Relaxed structures: amorphous SiO2/HfO2 with an oxide layer of 50% B and 50% Eu

Each slab has the added oxide between SiO2 below and HfO2 above. Learned potentials melted, quenched and relaxed it. DFT then relaxed only its middle, for up to 12 steps.

A slab (B4Eu4Hf24O108Si24), relaxed in r2SCAN:
164
Lattice="10.5 0 0 0 10.5 0 0 0 29" pbc="T T F"
O 7.79 6.24 5.371
O 4.939 6.402 5.423
O 10.41 6.859 5.361
O 6.233 4.165 5.596
O 9.533 4.225 5.702
O 2.525 7.428 5.746
O 0.733 9.463 5.732
O 2.498 0.951 5.911
Si 6.339 5.727 5.926
O 10.414 1.648 6.018
O 7.831 2.153 5.993
Si 9.263 5.832 5.954
Si 0.988 7.881 6.082
O 5.089 1.95 6.155
Si 1.001 0.464 6.359
Si 9.294 2.764 6.427
Si 6.422 2.822 6.464
Si 3.802 6.824 6.538
Si 3.625 1.691 6.823
O 2.949 3.075 7.309
O 6.349 5.993 7.533
O 4.55 7.909 7.503
O 3.467 5.588 7.571
O 9.305 6.053 7.578
O 0.857 7.606 7.684
O 1.061 4.887 7.921
O 0.977 0.293 7.965
O 7.126 8.416 8.008
O 3.947 0.714 8.056
O 9.174 3.035 8.051
O 6.599 3.22 8.051
Si 2.572 4.368 8.184
Si 5.906 7.375 8.238
Si 0.24 6.236 8.314
O 9.079 9.995 8.696
O 6.504 0.295 8.801
Si 7.905 3.385 9.028
Si 7.565 9.588 9.027
Si 0.045 10.414 9.247
Si 4.998 0.785 9.332
O 7.804 4.907 9.651
O 2.51 4.167 9.775
O 5.752 6.792 9.761
O 5.072 2.335 9.921
O 0.435 6.082 9.943
O 0.507 9.094 10.106
O 10.417 1.14 10.288
O 8.188 2.461 10.323
Si 6.628 5.624 10.535
Si 1.212 4.749 10.597
O 7.411 9.08 10.572
O 4.569 10.332 10.558
O 0.079 3.65 10.879
Si 9.643 2.325 11.092
B 5.604 2.949 11.065
O 5.755 4.363 11.078
O 7.331 6.593 11.698
Si 0.32 8.779 11.682
O 2.006 5.196 11.938
Si 7.738 8.163 11.867
O 5.928 2.193 12.138
O 9.329 8.317 12.123
O 1.327 7.662 12.286
O 0.798 10.18 12.357
Eu 5.129 0.206 12.558
O 9.329 2.17 12.66
Si 1.603 6.275 13.035
O 6.886 8.926 13.083
O 2.796 0.484 13.363
B 1.583 10.192 13.447
O 0.338 5.575 13.787
O 2.762 6.573 14.177
O 4.702 9.076 14.413
O 4.611 2.013 14.468
Eu 8.569 2.877 14.552
O 1.32 9.5 14.551
Si 3.16 1.402 14.677
Si 6.277 8.698 14.665
O 1.954 2.477 14.811
O 4.046 4.633 14.932
B 0.204 5.357 15.125
B 3.627 5.881 15.054
O 6.603 7.248 15.191
O 7.033 4.418 15.31
O 0.035 3.986 15.522
Eu 2.872 8.695 15.747
O 6.87 9.824 15.677
O 7.034 1.938 15.812
Hf 5.442 3.396 15.754
O 3.184 0.487 16
Si 0.86 2.637 15.966
O 0.142 6.315 16.007
O 10.095 1.609 16.06
O 3.905 6.643 16.196
Eu 7.159 6.164 16.941
Hf 6.754 0.591 17.18
O 4.976 2.093 17.421
O 1.611 2.267 17.409
O 5.118 4.69 17.586
O 8.909 7.492 17.614
O 8.875 4.784 17.724
O 1.761 7.381 17.725
O 5.005 10.005 17.719
O 1.704 4.838 17.8
O 1.635 10.085 17.788
O 8.619 10.35 17.806
Hf 10.414 0.706 17.965
Hf 3.412 0.821 18.011
Hf 3.346 5.976 18.048
Hf 10.425 6.197 18.026
O 7.103 2.316 18.743
O 6.695 7.604 18.792
O 10.256 2.306 19.125
Hf 5.288 3.397 19.164
O 3.669 7.539 19.242
Hf 8.584 8.709 19.157
Hf 1.62 3.474 19.258
Hf 8.573 3.601 19.266
Hf 1.656 8.673 19.29
Hf 5.263 8.81 19.334
O 3.355 2.312 19.363
O 10.439 7.576 19.552
O 3.447 4.773 19.714
O 10.477 4.797 19.746
O 10.419 10.048 19.683
O 3.367 10.069 19.721
O 6.864 4.662 19.759
O 6.918 9.982 19.761
O 1.667 3.6 21.366
O 5.165 3.598 21.366
O 8.666 3.599 21.367
O 1.664 8.849 21.367
O 5.166 8.849 21.369
O 8.666 8.849 21.369
O 1.667 0.874 21.562
O 5.168 0.873 21.562
O 8.665 0.873 21.567
O 1.669 6.125 21.559
O 5.165 6.124 21.562
O 8.667 6.122 21.566
Hf 3.417 5.01 21.851
Hf 6.915 5.011 21.851
Hf 10.418 5.01 21.85
Hf 3.416 10.261 21.851
Hf 6.916 10.26 21.856
Hf 10.417 10.26 21.854
Hf 1.668 2.346 22.949
Hf 5.167 2.345 22.949
Hf 1.668 7.594 22.949
Hf 8.666 2.345 22.951
Hf 5.166 7.595 22.952
Hf 8.667 7.595 22.952
O 3.416 3.638 23.322
O 6.912 3.637 23.322
O 10.417 3.636 23.32
O 3.413 8.888 23.321
O 6.916 8.887 23.327
O 10.417 8.885 23.324
O 3.418 1.198 23.376
O 6.915 1.198 23.38
O 10.417 1.197 23.376
O 3.417 6.447 23.378
O 6.915 6.448 23.376
O 10.419 6.445 23.375

A slab (B4Eu4Hf24O108Si24), relaxed in r2SCAN:
164
Lattice="10.5 0 0 0 10.5 0 0 0 29" pbc="T T F"
O 7.074 5.351 5.342
O 8.519 3.264 5.413
O 4.987 6.878 5.502
O 9.658 9.838 5.533
O 0.181 1.954 5.681
O 0.359 4.674 5.694
O 10.15 7.222 5.705
O 5.812 2.971 5.78
O 3.707 4.437 5.817
O 2.232 6.563 5.772
O 7.643 7.976 5.782
Si 7.146 3.866 6.01
Si 6.57 6.749 5.992
Si 9.993 3.36 6.104
Si 3.713 6.039 6.165
Si 9.18 8.419 6.209
Si 0.029 0.477 6.333
Si 0.732 6.16 6.273
O 3.584 1.677 6.425
Si 4.358 3.107 6.514
O 1.559 10.446 6.541
Si 2.772 0.63 7.383
O 7.267 3.893 7.635
O 6.54 6.491 7.581
O 9.819 3.483 7.716
O 9.779 0.637 7.777
O 3.912 6.239 7.769
O 9.44 8.628 7.828
O 0.684 6.24 7.903
O 3.672 9.899 7.985
O 4.418 3.445 8.084
O 2.139 1.494 8.612
Si 8.556 4.02 8.59
Si 5.299 6.483 8.592
O 8.817 5.601 8.913
Si 9.726 9.904 8.854
O 5.268 7.986 9.185
Si 10.381 5.942 9.285
Si 4.249 9.225 9.336
Si 4.551 3.883 9.627
O 5.471 5.246 9.645
O 0.668 10.095 9.674
Si 1.494 0.98 10.009
O 8.604 3.175 9.969
O 0.35 4.572 10.046
O 8.593 9.907 10.001
O 5.018 10.447 10.059
O 3.04 8.629 10.242
O 5.046 2.554 10.414
O 0.07 7.12 10.38
O 3.216 4.286 10.463
O 0.458 2.029 10.632
Si 10.044 3.331 10.728
O 2.796 0.967 11.008
Si 4.434 1.165 10.967
Si 8.46 9.879 11.652
O 3.475 6.499 11.821
Si 3.075 8.056 11.759
Si 3.108 4.927 11.95
Si 0.055 7.546 11.964
O 6.899 9.483 12.017
O 9.395 8.628 12.191
O 8.943 0.717 12.349
O 9.736 3.695 12.292
O 1.544 8.162 12.344
O 5.026 0.885 12.444
O 1.625 4.698 12.499
O 4.224 8.917 12.537
Si 5.538 9.88 12.797
O 10.19 6.272 12.945
O 4.075 4.235 13.036
Si 0.187 4.732 13.193
Eu 9.283 1.936 14.142
B 4.009 4.258 14.431
O 5.836 9.823 14.396
O 0.122 3.899 14.587
O 7.474 1.066 14.871
O 0.852 1.233 14.865
O 2.792 4.329 15.103
O 5.155 4.307 15.115
B 7.065 10.347 15.071
O 3.806 8.066 15.192
Eu 2.425 9.957 15.257
O 7.069 6.78 15.38
O 8.074 3.995 15.598
O 0.939 8.488 15.587
O 3.397 1.469 15.801
O 0.21 6.054 15.795
O 7.601 9.337 15.796
Hf 1.755 2.677 15.883
Hf 5.667 8.174 15.915
Eu 2.321 6.653 16.111
Eu 9.376 7.915 16.058
Hf 6.496 5.062 16.268
Hf 9.658 4.589 16.533
O 0.01 2.915 17.097
O 5.207 6.62 17.156
O 5.268 9.591 17.228
O 8.75 6.095 17.519
O 2.644 10.024 17.592
Hf 3.925 1.173 17.776
O 2.386 2.497 17.8
O 5.927 1.367 17.88
O 1.911 5.14 18.001
O 9.903 0.451 18.102
O 6.065 4.421 18.144
O 1.948 7.435 18.292
O 9.83 8.584 18.265
B 1.419 6.235 18.695
B 10.327 9.819 18.674
O 8.247 3.178 18.867
O 7.165 8.066 18.932
Hf 9.851 2.203 19.07
Hf 5.645 6.368 19.14
Hf 6.017 9.704 19.065
Hf 6.352 2.625 19.273
O 4.295 2.674 19.323
Hf 8.933 7.023 19.285
Hf 2.714 9.03 19.323
Hf 2.629 3.751 19.39
O 4.521 8.125 19.404
O 0.399 6.115 19.592
O 4.117 0.082 19.672
O 0.774 9.892 19.706
O 7.406 0.5 19.786
O 4.012 5.367 19.785
O 7.528 5.727 19.836
O 0.76 3.27 19.85
O 5.886 1.708 21.35
O 5.886 6.958 21.347
O 9.387 6.959 21.347
O 2.381 1.711 21.35
O 9.384 1.711 21.353
O 2.381 6.962 21.352
O 2.385 4.432 21.547
O 5.884 4.431 21.54
O 9.385 4.431 21.549
O 2.384 9.684 21.549
O 5.885 9.68 21.543
O 9.384 9.682 21.544
Hf 0.633 0.298 21.836
Hf 4.135 0.296 21.832
Hf 7.635 0.297 21.834
Hf 0.635 5.547 21.835
Hf 4.135 5.546 21.831
Hf 7.635 5.545 21.83
Hf 2.384 2.959 22.936
Hf 5.884 2.96 22.933
Hf 9.384 2.96 22.939
Hf 2.383 8.21 22.937
Hf 5.885 8.208 22.933
Hf 9.383 8.209 22.933
O 0.634 1.665 23.311
O 4.134 1.663 23.305
O 7.635 1.665 23.309
O 0.632 6.915 23.31
O 4.136 6.912 23.305
O 7.635 6.914 23.303
O 0.635 4.108 23.363
O 4.135 4.105 23.358
O 7.631 4.108 23.36
O 0.631 9.357 23.361
O 4.135 9.355 23.36
O 7.633 9.356 23.36

A slab (B4Eu4Hf24O108Si24), relaxed in r2SCAN:
164
Lattice="10.5 0 0 0 10.5 0 0 0 29" pbc="T T F"
O 1.726 0.815 5.304
O 8.563 4.352 5.357
O 8.873 7.211 5.437
O 9.904 9.843 5.425
O 4.494 1.259 5.503
O 7.326 1.817 5.628
O 9.898 2.016 5.662
O 2.766 3.223 5.685
O 5.592 3.574 5.909
Si 0.227 0.651 5.966
Si 2.967 1.622 5.996
Si 8.563 2.838 6.043
Si 8.208 5.837 6.013
O 6.58 5.995 5.966
Si 5.797 2.002 6.171
O 1.761 5.754 6.19
Si 9.53 8.482 6.253
Si 2.728 4.519 6.639
Si 5.654 4.928 6.774
O 0.451 7.987 6.807
O 4.114 5.325 6.9
Si 1.43 6.865 7.341
O 8.553 8.902 7.466
O 0.432 0.506 7.582
O 2.876 1.287 7.59
O 8.64 5.703 7.584
O 5.712 1.647 7.742
O 8.455 3.114 7.657
O 2.737 7.598 7.971
O 2.188 3.916 8.054
O 6.353 4.644 8.221
Si 7.969 4.474 8.431
Si 1.719 0.686 8.565
O 0.811 6.047 8.593
O 6.681 10.021 8.884
Si 8.082 9.222 8.963
O 2.551 9.921 9.146
Si 6.051 0.985 9.188
Si 1.323 4.626 9.207
Si 2.35 8.349 9.386
O 10.486 3.768 9.489
O 9.291 10.03 9.724
O 1.48 1.61 9.859
O 7.033 2.03 9.934
O 7.847 7.923 9.947
O 8.177 4.639 10.009
O 0.834 8.384 9.997
O 4.923 0.712 10.351
O 3.273 7.571 10.409
Si 9.467 4.004 10.725
O 2.102 4.691 10.667
Si 10.322 9.375 10.809
Si 1.549 1.272 11.446
O 9.047 2.642 11.438
Si 7.527 2.081 11.488
O 5.398 6.503 11.591
Si 8.152 7.689 11.554
O 0.519 0.055 11.681
Si 4.212 7.526 11.704
Si 4.439 0.195 11.816
O 10.3 4.822 11.84
O 9.571 8.446 11.875
O 2.968 0.782 11.999
Si 1.292 4.257 12.026
O 4.53 9.095 11.981
O 7.687 0.598 12.058
O 8.268 6.214 12.107
O 1.298 2.66 12.243
O 6.617 3.052 12.423
O 7.093 8.443 12.534
Eu 6.574 5.256 12.917
O 3.29 7.014 12.985
O 5.27 0.648 13.176
O 1.763 4.982 13.409
Hf 7.007 10.052 13.544
O 4.391 4.515 13.662
Si 3.238 5.595 13.737
Eu 5.439 2.617 14.537
O 8.825 10.285 14.496
B 8.631 1.152 14.894
O 1.889 10.239 14.908
O 7.312 1.454 15.044
O 6.884 4.436 15.155
O 5.122 7 15.244
O 9.783 1.749 15.259
O 2.97 5.996 15.346
O 6.571 8.87 15.28
Eu 0.604 6.594 15.497
B 5.351 8.342 15.544
Hf 0.115 10.396 15.662
O 3.966 1.701 15.893
O 10.093 8.458 15.895
B 4.098 6.47 16.01
O 9.414 5.63 16.22
O 4.359 9.036 16.16
Hf 3.154 0.077 16.372
Hf 7.817 4.706 16.808
Eu 8.108 8.588 17.015
O 4.17 6.397 17.333
O 1.278 0.028 17.403
O 9.237 0.107 17.418
O 7.097 6.504 17.543
O 6.514 3.099 17.641
O 9.101 3.203 17.697
O 1.296 6.629 17.661
O 6.67 10.295 17.778
Hf 7.871 1.53 18.092
O 3.658 0.213 18.574
Hf 2.914 6.585 18.939
O 9.603 8.531 18.937
B 3.003 1.357 19.044
O 3.659 2.517 18.969
Hf 0.089 10.348 19.028
Hf 5.909 6.611 19.156
O 4.376 8.075 19.209
Hf 5.444 9.867 19.249
Hf 5.39 3.407 19.29
Hf 10.349 3.506 19.291
Hf 0.014 6.817 19.262
O 4.339 5.192 19.424
O 9.416 5.158 19.396
O 9.482 1.517 19.503
O 1.723 1.306 19.63
O 6.564 1.469 19.704
O 1.508 5 19.671
O 1.645 8.108 19.739
O 6.833 8.381 19.699
O 6.804 4.874 19.752
O 0.354 3.16 21.327
O 5.604 3.161 21.333
O 0.352 6.662 21.328
O 5.602 6.663 21.333
O 0.351 10.16 21.328
O 5.601 10.162 21.334
O 2.883 3.161 21.527
O 8.131 3.162 21.53
O 2.881 6.661 21.527
O 8.129 6.664 21.531
O 2.879 10.162 21.528
O 8.129 10.162 21.531
Hf 1.769 1.412 21.811
Hf 7.018 1.413 21.819
Hf 1.77 4.91 21.812
Hf 7.019 4.912 21.817
Hf 1.768 8.411 21.812
Hf 7.016 8.413 21.82
Hf 4.354 3.16 22.917
Hf 9.607 3.161 22.915
Hf 4.352 6.66 22.917
Hf 9.605 6.662 22.915
Hf 4.351 10.161 22.918
Hf 9.605 10.161 22.915
O 0.4 1.412 23.283
O 3.207 1.412 23.34
O 5.649 1.411 23.29
O 8.46 1.412 23.343
O 0.401 4.909 23.282
O 3.208 4.911 23.341
O 5.649 4.911 23.287
O 8.461 4.914 23.343
O 0.4 8.412 23.285
O 3.207 8.411 23.339
O 5.648 8.411 23.292
O 8.46 8.414 23.344

A slab (B4Eu4Hf24O108Si24), relaxed in r2SCAN:
164
Lattice="10.5 0 0 0 10.5 0 0 0 29" pbc="T T F"
O 9.453 1.031 5.326
O 2.692 1.472 5.338
O 0.976 9.902 5.318
O 9.105 8.671 5.525
O 3.424 9.337 5.511
O 3.265 4.152 5.561
O 4.354 6.725 5.584
O 8.498 3.562 5.707
Si 9.963 10.041 5.837
Si 2.359 10.477 5.933
O 0.69 3.065 5.956
O 5.934 4.643 5.996
Si 9.647 2.476 6.121
Si 2.338 2.895 6.088
O 8.193 6.123 6.051
Si 4.397 5.188 6.199
Si 4.208 8.184 6.331
Si 7.524 4.675 6.436
O 5.645 8.907 6.61
Si 8.807 7.499 6.658
O 10.143 7.243 7.521
O 9.979 10.101 7.46
O 2.252 0.192 7.565
O 2.799 2.696 7.645
O 9.347 2.107 7.684
O 3.351 7.867 7.684
O 7.481 0.161 7.811
O 3.961 5.355 7.767
O 7.769 8.031 7.765
Si 6.704 9.219 7.795
O 7.533 4.379 8.022
Si 9.003 0.622 8.241
Si 2.952 1.328 8.51
Si 3.072 6.487 8.52
O 1.5 6.109 8.653
O 4.458 0.77 8.773
Si 0.106 6.835 9.007
O 5.931 9.12 9.208
Si 7.437 3.82 9.523
O 6.838 2.294 9.671
O 9.29 0.417 9.787
O 2.227 1.423 9.932
O 9.806 5.751 9.874
Si 4.943 10.195 9.888
O 0.045 8.119 10.023
O 3.441 6.837 10.082
O 0.966 3.651 10.168
O 8.84 3.544 10.285
O 6.434 4.782 10.385
O 3.662 9.438 10.446
Si 10.136 4.419 10.751
Si 1.513 2.385 11.008
O 5.728 0.404 11.107
Si 6.654 1.703 11.18
Si 3.3 8.052 11.163
Si 9.491 0.654 11.346
Si 0.25 8.341 11.617
O 0.245 1.587 11.663
O 1.842 8.371 11.806
O 8.062 1.207 11.913
Si 6.333 4.485 12.001
O 5.936 2.859 12.082
O 9.846 9.692 12.074
O 2.505 2.768 12.211
O 10.403 4.478 12.318
O 4.266 7.765 12.397
O 7.727 4.734 12.656
O 10.258 7.253 12.715
O 5.234 5.413 12.785
B 3.3 2.268 13.211
O 3.809 1.003 13.283
Si 5.3 6.965 13.331
O 6.625 7.816 13.595
Eu 9.12 3.808 13.943
O 9.394 1.481 14.328
O 3.702 3.096 14.25
Si 0.252 6.988 14.257
Eu 8.787 9.733 14.487
Hf 5.188 1.386 14.699
O 1.736 6.507 14.67
O 6.701 2.75 14.757
O 6.465 10.261 14.779
O 4.691 6.932 14.902
O 9.774 5.884 15.024
O 10.458 8.367 15.075
Eu 3.332 5.024 15.323
B 6.487 3.886 15.45
O 7.46 4.847 15.386
Hf 5.928 8.495 15.585
B 9.706 1.646 15.65
O 7.73 7.929 16.069
O 9.97 2.878 16.19
O 5.358 4.086 16.227
O 9.679 0.45 16.36
O 4.499 1.026 16.405
Hf 8.392 6.138 16.531
O 1.808 4.735 16.913
Eu 1.09 7.077 17.11
O 5.502 9.138 17.369
O 1.882 9.203 17.602
O 1.346 1.702 17.811
O 6.827 1.938 17.864
Hf 0.527 3.613 17.892
O 7.22 5.213 17.933
O 9.842 5.497 17.892
O 9.907 8.508 17.894
Hf 0.36 10.395 17.916
O 3.129 7.032 17.982
Hf 5.324 0.434 18.17
Hf 5.637 3.762 18.241
O 4.503 5.232 18.741
O 4.305 2.375 18.768
B 4.009 6.471 18.909
O 9.331 3.219 19.13
O 9.268 0.066 19.311
O 3.774 10.435 19.323
Hf 2.792 8.678 19.401
Hf 8.001 1.643 19.462
Hf 2.57 1.725 19.461
Hf 8.405 5.021 19.497
O 1.468 3.425 19.749
O 8.329 7.008 19.693
O 0.951 7.568 19.848
Hf 9.511 8.501 19.812
O 1.322 0 19.886
O 6.545 0.294 19.888
O 6.848 3.607 19.927
O 4.276 7.336 19.927
O 2.614 1.848 21.537
O 7.865 1.847 21.539
O 2.614 5.342 21.535
O 7.863 5.344 21.54
O 2.613 8.847 21.533
O 7.862 8.845 21.538
O 5.336 1.843 21.727
O 0.086 1.85 21.733
O 0.085 5.346 21.731
O 5.336 5.34 21.732
O 0.085 8.847 21.733
O 5.335 8.841 21.729
Hf 1.201 0.098 22.019
Hf 6.452 0.093 22.02
Hf 1.204 3.598 22.021
Hf 6.454 3.592 22.02
Hf 1.199 7.096 22.017
Hf 6.45 7.091 22.021
Hf 3.868 1.841 23.121
Hf 9.117 1.847 23.124
Hf 3.865 5.339 23.121
Hf 9.116 5.344 23.124
Hf 3.863 8.841 23.118
Hf 9.113 8.845 23.123
O 2.57 0.093 23.492
O 5.012 0.092 23.542
O 7.82 0.095 23.495
O 10.262 0.097 23.545
O 2.573 3.596 23.497
O 5.015 3.588 23.546
O 7.822 3.595 23.497
O 10.265 3.598 23.55
O 2.569 7.097 23.488
O 5.01 7.09 23.544
O 7.819 7.098 23.495
O 10.261 7.094 23.546

A slab (B4Eu4Hf24O108Si24), relaxed in r2SCAN:
164
Lattice="10.5 0 0 0 10.5 0 0 0 29" pbc="T T F"
O 9.097 1.572 5.2
O 8.231 4.339 5.289
O 7.171 6.848 5.291
O 8.261 9.441 5.346
O 0.413 10.182 5.59
Si 9.341 0.075 5.852
O 3.192 10.084 5.941
Si 8.939 3.014 5.992
O 5.529 4.785 5.961
Si 7.1 5.345 5.971
Si 7.196 8.347 5.978
O 5.653 8.899 5.996
O 5.599 0.946 6.175
O 2.897 3.779 6.414
O 10.487 3.394 6.503
Si 4.717 10.113 6.561
Si 1.708 10.411 6.573
O 1.726 1.472 7.012
O 7.702 2.66 7.016
Si 4.393 4.19 7.019
Si 1.526 3.075 7.077
Si 6.295 1.896 7.313
O 9.164 0.213 7.469
O 7.541 5.536 7.53
O 7.702 8.119 7.508
O 5.116 2.912 7.715
O 1.435 9.415 7.83
O 4.487 10.1 8.171
O 4.138 5.215 8.252
O 6.744 0.899 8.505
Si 7.386 6.855 8.474
O 1.603 3.578 8.61
Si 8.28 0.438 8.79
O 5.848 6.997 8.973
Si 1.341 9.688 9.424
O 9.1 1.546 9.646
Si 4.828 5.877 9.56
O 8.383 6.785 9.722
O 0.849 0.697 9.763
O 8.028 9.704 9.817
Si 4.264 10.028 9.751
B 10.391 1.656 10.042
O 2.806 9.402 10.046
O 0.347 8.634 10.134
Si 1.553 3.684 10.227
O 4.201 1.02 10.352
O 3.67 6.628 10.391
O 5.616 4.816 10.503
O 5.441 9.232 10.489
O 0.26 2.817 10.669
O 1.476 5.211 10.761
O 2.885 3.104 10.941
Si 6.945 9.51 11.02
Si 8.274 6.849 11.344
Si 2.584 6.176 11.5
Si 3.501 1.772 11.584
Si 0.364 8.193 11.684
O 7.419 8.159 11.778
O 6.853 0.338 11.935
O 6.978 2.985 11.933
Si 6.42 4.529 11.914
O 7.747 5.455 11.885
O 9.793 6.974 11.925
O 1.764 7.469 12.081
O 2.396 0.988 12.464
Si 6.362 1.689 12.673
O 4.708 2.044 12.656
O 3.261 5.486 12.748
O 10.468 9.36 12.687
O 5.585 4.826 13.216
B 2.348 0.516 13.785
Si 4.27 5.5 14.098
O 6.459 1.523 14.262
Si 0.06 9.662 14.349
O 1.131 0.399 14.363
Eu 10.488 6.394 14.395
O 3.52 0.236 14.469
O 5.115 6.848 14.615
O 8.403 6.699 14.701
O 4.011 4.05 14.918
O 0.897 8.364 14.933
O 9.135 10.005 14.931
Hf 4.443 2.077 15.009
O 2.836 6.123 15.104
Eu 3.451 8.236 15.479
O 0.448 4.941 15.871
O 2.59 2.312 16.012
Hf 6.961 6.977 15.957
Eu 7.357 0.22 16.124
O 5.989 8.764 16.341
Hf 2.42 4.577 16.404
O 5.501 1.89 16.557
O 6.148 5.318 16.676
B 1.792 1.999 17.098
O 8.343 6.998 17.53
O 3.449 8.013 17.59
O 1.399 0.816 17.652
O 1.177 3.146 17.698
O 8.883 0.528 17.755
O 3.705 3.839 17.864
O 1.945 5.829 17.911
B 5.975 5.383 18.023
Eu 10.081 5.471 18.02
O 9.04 3.509 18.075
O 6.411 0.118 18.163
O 3.912 0.307 18.212
Hf 5.016 9.108 18.407
Hf 10.115 1.849 18.49
Hf 4.856 2.19 18.512
O 5.916 6.63 18.662
O 6.072 4.195 18.759
Hf 2.516 7.304 19.488
Hf 7.708 7.322 19.523
Hf 7.781 0.056 19.61
Hf 2.328 0.153 19.579
Hf 2.471 4.126 19.574
Hf 7.757 3.562 19.669
O 8.836 8.912 19.652
O 3.33 2.167 19.78
O 8.43 5.46 19.801
O 1.189 8.916 19.821
O 3.69 8.914 19.932
O 8.782 1.827 20.018
O 6.224 1.986 19.991
O 0.786 5.3 20.01
O 6.313 8.892 19.996
O 0.851 1.631 20.053
O 3.533 5.645 20.058
O 2.05 0.168 21.651
O 7.302 0.176 21.657
O 2.052 3.672 21.652
O 7.303 3.666 21.657
O 2.052 7.17 21.656
O 7.301 7.17 21.656
O 4.774 0.172 21.846
O 10.023 0.17 21.846
O 4.774 3.67 21.85
O 10.025 3.672 21.848
O 10.023 7.171 21.85
O 4.775 7.17 21.851
Hf 0.639 1.921 22.132
Hf 5.892 1.921 22.142
Hf 0.64 5.422 22.138
Hf 5.889 5.419 22.14
Hf 0.639 8.921 22.136
Hf 5.889 8.922 22.138
Hf 3.303 0.169 23.236
Hf 8.555 0.17 23.241
Hf 3.302 3.668 23.238
Hf 8.555 3.669 23.241
Hf 3.304 7.169 23.239
Hf 8.554 7.17 23.24
O 2.009 1.921 23.606
O 7.26 1.923 23.62
O 2.009 5.421 23.613
O 7.26 5.422 23.613
O 2.009 8.924 23.611
O 7.259 8.924 23.611
O 4.45 1.918 23.665
O 9.703 1.919 23.661
O 4.45 5.419 23.664
O 9.701 5.42 23.664
O 4.45 8.92 23.662
O 9.701 8.921 23.664

A slab (B4Eu4Hf24O108Si24), relaxed in r2SCAN:
164
Lattice="10.5 0 0 0 10.5 0 0 0 29" pbc="T T F"
O 8.244 7.063 5.144
O 8.393 4.509 5.154
O 7.973 9.884 5.228
O 0.347 5.81 5.365
O 7.394 2.097 5.496
O 5.726 4.216 5.629
O 3.001 4.612 5.658
Si 9.213 5.822 5.68
O 9.852 1.128 5.832
Si 7.237 3.66 5.932
Si 8.248 0.815 6.004
Si 8.273 8.459 5.985
O 0.649 3.451 6.075
Si 1.443 4.853 6.168
O 4.195 2.248 6.265
Si 4.308 3.884 6.352
O 9.821 8.393 6.422
Si 0.405 1.994 6.712
O 1.873 1.411 6.963
O 1.326 9.439 7.232
O 9.158 5.789 7.307
Si 3.43 1.327 7.352
O 7.431 8.527 7.4
O 7.485 3.846 7.545
O 3.8 10.243 7.457
O 7.784 0.582 7.558
O 1.698 5.361 7.699
Si 0.031 8.687 7.824
O 4.382 4.26 7.956
O 3.086 7.684 8.019
O 10.147 2.132 8.107
Si 2.68 9.255 8.08
Si 8.338 4.94 8.403
Si 7.905 9.722 8.439
Si 1.965 6.646 8.638
O 0.535 7.417 8.695
O 3.798 1.893 8.825
O 9.495 9.501 8.769
Si 4.408 3.313 9.299
O 7.415 5.969 9.296
O 9.235 4.111 9.476
O 6.749 9.687 9.504
Si 9.897 2.622 9.627
O 2.442 9.739 9.607
O 4.871 5.959 10.008
O 2.277 6.249 10.156
O 5.708 3.206 10.257
O 8.908 1.562 10.377
O 0.804 2.756 10.43
O 3.261 3.897 10.416
Si 6.396 6.238 10.518
Si 3.539 5.596 10.884
Si 6.166 9.422 10.966
O 4.62 9.79 11.063
Si 3.004 10.153 11.093
O 6.413 7.759 11.222
O 2.852 1.295 11.274
Si 2.15 2.74 11.329
O 6.654 5.159 11.74
Si 8.179 1.181 11.801
Si 6.169 3.541 11.849
O 7.067 10.464 11.819
O 7.41 2.559 12.202
O 2.244 9.37 12.221
O 3.765 5.891 12.399
O 9.267 8.398 12.622
O 2.107 3.497 12.695
O 9.326 0.598 12.783
O 5.016 3.429 12.94
B 9.417 7.179 13.304
O 0.24 6.766 13.494
Si 9.296 9.691 13.621
Eu 6.121 6.913 13.736
O 8.375 6.547 13.857
O 4.529 8.479 13.905
Hf 3.454 4.403 14.035
Eu 2.248 8.158 14.028
B 0.691 5.797 14.474
O 2.07 5.803 14.486
O 0.149 9.419 14.537
O 8.1 9.65 14.638
B 4.534 9.487 14.832
O 4.809 5.621 14.942
O 5.677 10.179 15.129
O 10.412 5.185 15.315
O 3.338 9.876 15.4
O 3.243 3.129 15.524
O 6.591 7.502 15.783
Eu 4.974 1.675 15.93
Si 0.185 9.11 16.178
Eu 8.729 6.117 16.341
O 1.503 8.177 16.347
Hf 7.233 9.5 16.432
O 6.667 2.814 16.496
O 9.352 8.404 16.8
O 0.738 10.478 16.836
Hf 5.132 6.269 16.888
B 7.352 3.863 16.965
O 6.746 5.133 16.987
O 0.458 2.644 17.249
O 8.685 4 17.229
O 8.438 0.356 17.257
O 3.76 4.952 17.423
O 4.242 8.141 17.352
O 3.236 1.169 17.458
Hf 2.335 3.2 17.458
Hf 2.662 9.658 17.505
O 5.842 0.406 17.678
O 7.119 8.306 18.185
Hf 10.457 1.031 18.474
O 9.584 6.164 18.495
O 1.53 4.704 18.55
Hf 10.11 4.019 18.817
Hf 7.527 0.88 19.015
O 8.935 2.275 19.078
O 5.245 6.335 19.103
Hf 8.98 7.988 19.079
Hf 4.489 1.233 19.214
O 3.541 2.996 19.155
Hf 5.2 8.386 19.19
O 3.759 9.79 19.223
O 1.27 10.127 19.268
O 6.137 2.342 19.513
Hf 3.529 5.097 19.456
O 9.175 10.009 19.52
O 0.972 2.443 19.639
O 2.625 6.747 19.992
O 6.274 9.918 19.973
O 7.942 7.237 20.583
O 10.372 8.007 20.756
O 9.951 4.195 20.944
O 4.753 4.512 21.141
O 7.384 1.13 21.25
Hf 0.678 10.042 21.215
O 4.771 1.132 21.301
O 10.091 1.234 21.278
O 7.282 4.577 21.259
O 4.821 7.982 21.265
O 1.999 4.604 21.484
Hf 1.33 6.601 21.466
Hf 6.261 2.858 21.636
Hf 0.929 2.803 21.743
Hf 6.367 6.392 21.666
O 2.071 0.946 21.808
O 2.093 8.549 22.014
Hf 6.168 10.071 21.979
Hf 8.942 7.813 22.338
O 6.966 8.34 22.468
Hf 8.853 4.505 22.662
O 10.246 6.238 22.674
Hf 8.721 1.192 22.815
Hf 3.547 4.607 22.786
O 9.681 9.713 22.777
Hf 3.646 1.328 22.947
Hf 3.787 7.954 22.923
O 7.615 2.944 23.145
O 4.894 2.928 23.177
O 4.972 6.22 23.186
O 7.816 6.179 23.164
O 2.518 6.363 23.227
O 2.416 2.937 23.349
O 10.09 2.861 23.296
O 4.348 9.909 23.372
O 7.105 0.249 23.554
